Relaxed structures from a DFT study of the Σ7 (21-30)[0001] symmetric tilt grain boundary in hcp Os

They can include metastable forms and reference structures, such as a clean host or a free molecule. Learned potentials proposed many of the starting structures, and made any amorphous part.

One form of the boundary (Os54), relaxed in r2SCAN:
{"group": "Pmn2_1", "cell": {"a": 4.318, "b": 7.244, "c": 24.841}, "sites": [["Os", "2a", 0, 0.0293, 0.9436], ["Os", "2a", 0, 0.0457, 0.7233], ["Os", "2a", 0, 0.1036, 0.8329], ["Os", "2a", 0, 0.1208, 0.3316], ["Os", "2a", 0, 0.1734, 0.228], ["Os", "2a", 0, 0.1875, 0.4365], ["Os", "2a", 0, 0.2435, 0.1222], ["Os", "2a", 0, 0.259, 0.543], ["Os", "2a", 0, 0.3161, 0.0145], ["Os", "2a", 0, 0.3269, 0.6514], ["Os", "2a", 0, 0.3812, 0.9053], ["Os", "2a", 0, 0.4029, 0.7643], ["Os", "2a", 0, 0.4795, 0.351], ["Os", "2a", 0, 0.5274, 0.1976], ["Os", "2a", 0, 0.5431, 0.4659], ["Os", "2a", 0, 0.5995, 0.0912], ["Os", "2a", 0, 0.6139, 0.5749], ["Os", "2a", 0, 0.6689, 0.9837], ["Os", "2a", 0, 0.6837, 0.6807], ["Os", "2a", 0, 0.7334, 0.7839], ["Os", "2a", 0, 0.7371, 0.8813], ["Os", "2a", 0, 0.8021, 0.2753], ["Os", "2a", 0, 0.8264, 0.3933], ["Os", "2a", 0, 0.8871, 0.163], ["Os", "2a", 0, 0.9006, 0.5038], ["Os", "2a", 0, 0.9555, 0.0533], ["Os", "2a", 0, 0.9707, 0.6125]]}

One form of the boundary (Os58), relaxed in r2SCAN:
{"group": "Pmn2_1", "cell": {"a": 4.318, "b": 7.244, "c": 26.656}, "sites": [["Os", "2a", 0, 0.0057, 0.4519], ["Os", "2a", 0, 0.0622, 0.0094], ["Os", "2a", 0, 0.0783, 0.5556], ["Os", "2a", 0, 0.1356, 0.9065], ["Os", "2a", 0, 0.1514, 0.6551], ["Os", "2a", 0, 0.1994, 0.7996], ["Os", "2a", 0, 0.2164, 0.2819], ["Os", "2a", 0, 0.2759, 0.1799], ["Os", "2a", 0, 0.292, 0.3849], ["Os", "2a", 0, 0.3489, 0.0772], ["Os", "2a", 0, 0.3632, 0.4865], ["Os", "2a", 0, 0.4208, 0.9774], ["Os", "2a", 0, 0.4357, 0.5857], ["Os", "2a", 0, 0.4911, 0.8785], ["Os", "2a", 0, 0.5059, 0.6843], ["Os", "2a", 0, 0.5583, 0.7807], ["Os", "2a", 0, 0.584, 0.3271], ["Os", "2a", 0, 0.5882, 0.2363], ["Os", "2a", 0, 0.6367, 0.14], ["Os", "2a", 0, 0.6525, 0.4228], ["Os", "2a", 0, 0.7085, 0.0418], ["Os", "2a", 0, 0.7242, 0.5217], ["Os", "2a", 0, 0.7788, 0.9408], ["Os", "2a", 0, 0.7924, 0.624], ["Os", "2a", 0, 0.8521, 0.8384], ["Os", "2a", 0, 0.8767, 0.7279], ["Os", "2a", 0, 0.9177, 0.2173], ["Os", "2a", 0, 0.9401, 0.3502], ["Os", "2a", 0, 0.9948, 0.1122]]}

One form of the boundary (Os56), relaxed in r2SCAN:
{"group": "P2_12_12_1", "cell": {"a": 4.318, "b": 7.244, "c": 25.639}, "sites": [["Os", "4a", 0.098, 0.8221, 0.2205], ["Os", "4a", 0.1027, 0.7496, 0.8353], ["Os", "4a", 0.1054, 0.8946, 0.1172], ["Os", "4a", 0.1067, 0.3953, 0.8727], ["Os", "4a", 0.1068, 0.6804, 0.9409], ["Os", "4a", 0.1069, 0.9631, 0.0117], ["Os", "4a", 0.1077, 0.3216, 0.9769], ["Os", "4a", 0.1081, 0.606, 0.0473], ["Os", "4a", 0.1081, 0.5413, 0.1517], ["Os", "4a", 0.1088, 0.2502, 0.0817], ["Os", "4a", 0.1092, 0.0343, 0.9077], ["Os", "4a", 0.1095, 0.1786, 0.1849], ["Os", "4a", 0.1119, 0.4448, 0.7666], ["Os", "4a", 0.1148, 0.114, 0.8071]]}

One form of the boundary (Os104), relaxed in r2SCAN:
104
Lattice="8.6351 0 0 0 7.2441 0 0 0 23.9756" pbc="T T T"
Os 3.236 6.216 0.409
Os 7.558 6.218 0.399
Os 1.077 0.515 0.811
Os 5.401 0.501 0.764
Os 3.205 3.65 1.315
Os 7.589 3.646 1.308
Os 5.396 5.176 1.505
Os 1.078 5.181 1.592
Os 3.245 1.019 2.269
Os 7.548 1.023 2.258
Os 1.079 2.543 2.489
Os 5.397 2.567 2.452
Os 3.274 5.745 3.061
Os 7.522 5.741 3.05
Os 1.077 0.032 3.532
Os 5.4 0.009 3.526
Os 3.281 3.056 3.942
Os 7.514 3.055 3.94
Os 5.4 4.666 4.095
Os 3.183 0.555 5.224
Os 7.609 0.556 5.224
Os 5.398 2.099 5.224
Os 1.079 2.269 5.224
Os 2.242 5.078 5.224
Os 8.541 5.083 5.224
Os 5.4 4.666 6.353
Os 3.281 3.056 6.506
Os 7.514 3.055 6.508
Os 1.077 0.032 6.916
Os 5.4 0.009 6.922
Os 3.274 5.745 7.387
Os 7.522 5.741 7.398
Os 1.079 2.543 7.959
Os 5.397 2.567 7.996
Os 3.245 1.019 8.179
Os 7.548 1.023 8.19
Os 1.078 5.181 8.856
Os 5.396 5.176 8.943
Os 3.205 3.65 9.133
Os 7.589 3.646 9.14
Os 1.077 0.515 9.637
Os 5.401 0.501 9.684
Os 3.236 6.216 10.039
Os 7.558 6.218 10.049
Os 1.078 3.11 10.612
Os 5.398 3.108 10.62
Os 3.239 1.549 10.874
Os 7.554 1.545 10.917
Os 1.081 5.699 11.518
Os 5.396 5.695 11.562
Os 3.237 4.136 11.816
Os 7.557 4.134 11.824
Os 1.077 1.026 12.387
Os 5.399 1.028 12.397
Os 3.234 6.743 12.752
Os 7.558 6.729 12.799
Os 1.046 3.598 13.296
Os 5.43 3.594 13.303
Os 3.239 2.068 13.492
Os 7.557 2.063 13.58
Os 1.087 6.221 14.245
Os 5.391 6.225 14.257
Os 3.238 4.677 14.44
Os 7.556 4.701 14.477
Os 1.114 1.503 15.038
Os 5.361 1.5 15.049
Os 3.235 7.235 15.514
Os 7.558 7.212 15.52
Os 1.121 4.189 15.928
Os 5.354 4.188 15.93
Os 3.235 2.578 16.083
Os 0.095 2.161 17.212
Os 6.393 2.166 17.212
Os 7.556 4.975 17.212
Os 3.237 5.145 17.212
Os 1.026 6.689 17.212
Os 5.452 6.689 17.212
Os 3.235 2.578 18.341
Os 1.121 4.189 18.496
Os 5.354 4.188 18.494
Os 3.235 7.235 18.91
Os 7.558 7.212 18.903
Os 1.114 1.503 19.385
Os 5.361 1.5 19.375
Os 7.556 4.701 19.946
Os 3.238 4.677 19.984
Os 1.087 6.221 20.178
Os 5.391 6.225 20.166
Os 7.557 2.063 20.844
Os 3.239 2.068 20.931
Os 1.046 3.598 21.127
Os 5.43 3.594 21.121
Os 7.558 6.729 21.624
Os 3.234 6.743 21.672
Os 1.077 1.026 22.037
Os 5.399 1.028 22.027
Os 3.237 4.136 22.608
Os 7.557 4.134 22.6
Os 1.081 5.699 22.905
Os 5.396 5.695 22.862
Os 3.239 1.549 23.55
Os 7.554 1.545 23.506
Os 1.078 3.11 23.812
Os 5.398 3.108 23.804

One form of the boundary (Os56), relaxed in r2SCAN:
{"group": "Pmmn", "origin": 2, "cell": {"a": 4.318, "b": 25.784, "c": 7.244}, "sites": [["Os", "2a", 0.25, 0.25, 0.8921], ["Os", "2b", 0.25, 0.75, 0.8877], ["Os", "4e", 0.25, 0.0294, 0.0346], ["Os", "4e", 0.25, 0.0641, 0.678], ["Os", "4e", 0.25, 0.0978, 0.3228], ["Os", "4e", 0.25, 0.1361, 0.9656], ["Os", "4e", 0.25, 0.1669, 0.6133], ["Os", "4e", 0.25, 0.2, 0.2465], ["Os", "4e", 0.25, 0.5058, 0.3916], ["Os", "4e", 0.25, 0.5403, 0.7515], ["Os", "4e", 0.25, 0.5773, 0.108], ["Os", "4e", 0.25, 0.6067, 0.4636], ["Os", "4e", 0.25, 0.6438, 0.8219], ["Os", "4e", 0.25, 0.6842, 0.1781], ["Os", "4e", 0.25, 0.7066, 0.5335]]}

The cleaved cell (Os56, net moment 2.2 μB), relaxed in r2SCAN:
56
Lattice="4.3175 0 0 0 7.2441 0 0 0 38.6392" pbc="T T F"
Os 2.78 3.881 7.101
Os 0.621 2.423 7.335
Os 2.781 6.398 7.927
Os 0.621 4.952 8.153
Os 2.781 1.767 8.732
Os 0.622 0.299 8.999
Os 2.781 4.421 9.635
Os 0.622 2.866 9.91
Os 2.78 6.987 10.522
Os 0.622 5.437 10.841
Os 2.781 2.326 11.415
Os 0.621 0.781 11.71
Os 2.781 4.915 12.331
Os 0.623 3.361 12.608
Os 2.784 0.271 13.206
Os 0.621 5.959 13.504
Os 2.778 2.862 14.126
Os 0.625 1.311 14.421
Os 2.775 5.441 15.01
Os 0.614 3.882 15.291
Os 2.791 0.775 15.922
Os 0.625 6.498 16.18
Os 2.777 3.324 16.808
Os 0.644 1.818 17.146
Os 2.77 5.964 17.65
Os 0.592 4.461 17.851
Os 2.826 1.287 18.569
Os 0.6 6.84 18.907
Os 1.561 3.218 19.732
Os 3.652 4.909 20.07
Os 1.569 0.839 20.788
Os 3.708 2.342 20.989
Os 1.517 5.44 21.493
Os 3.701 6.946 21.831
Os 1.536 2.875 22.459
Os 3.687 4.397 22.717
Os 1.546 0.26 23.348
Os 3.703 1.819 23.629
Os 1.536 4.933 24.218
Os 3.7 6.484 24.513
Os 1.54 2.337 25.136
Os 3.694 3.893 25.433
Os 1.538 6.983 26.031
Os 3.697 1.293 26.308
Os 1.54 4.403 26.929
Os 3.697 5.949 27.224
Os 1.538 1.815 27.798
Os 3.698 3.365 28.117
Os 1.538 6.488 28.729
Os 3.697 0.799 29.004
Os 1.539 3.921 29.64
Os 3.697 5.389 29.907
Os 1.539 1.33 30.486
Os 3.697 2.776 30.713
Os 1.54 6.045 31.304
Os 3.698 0.259 31.538
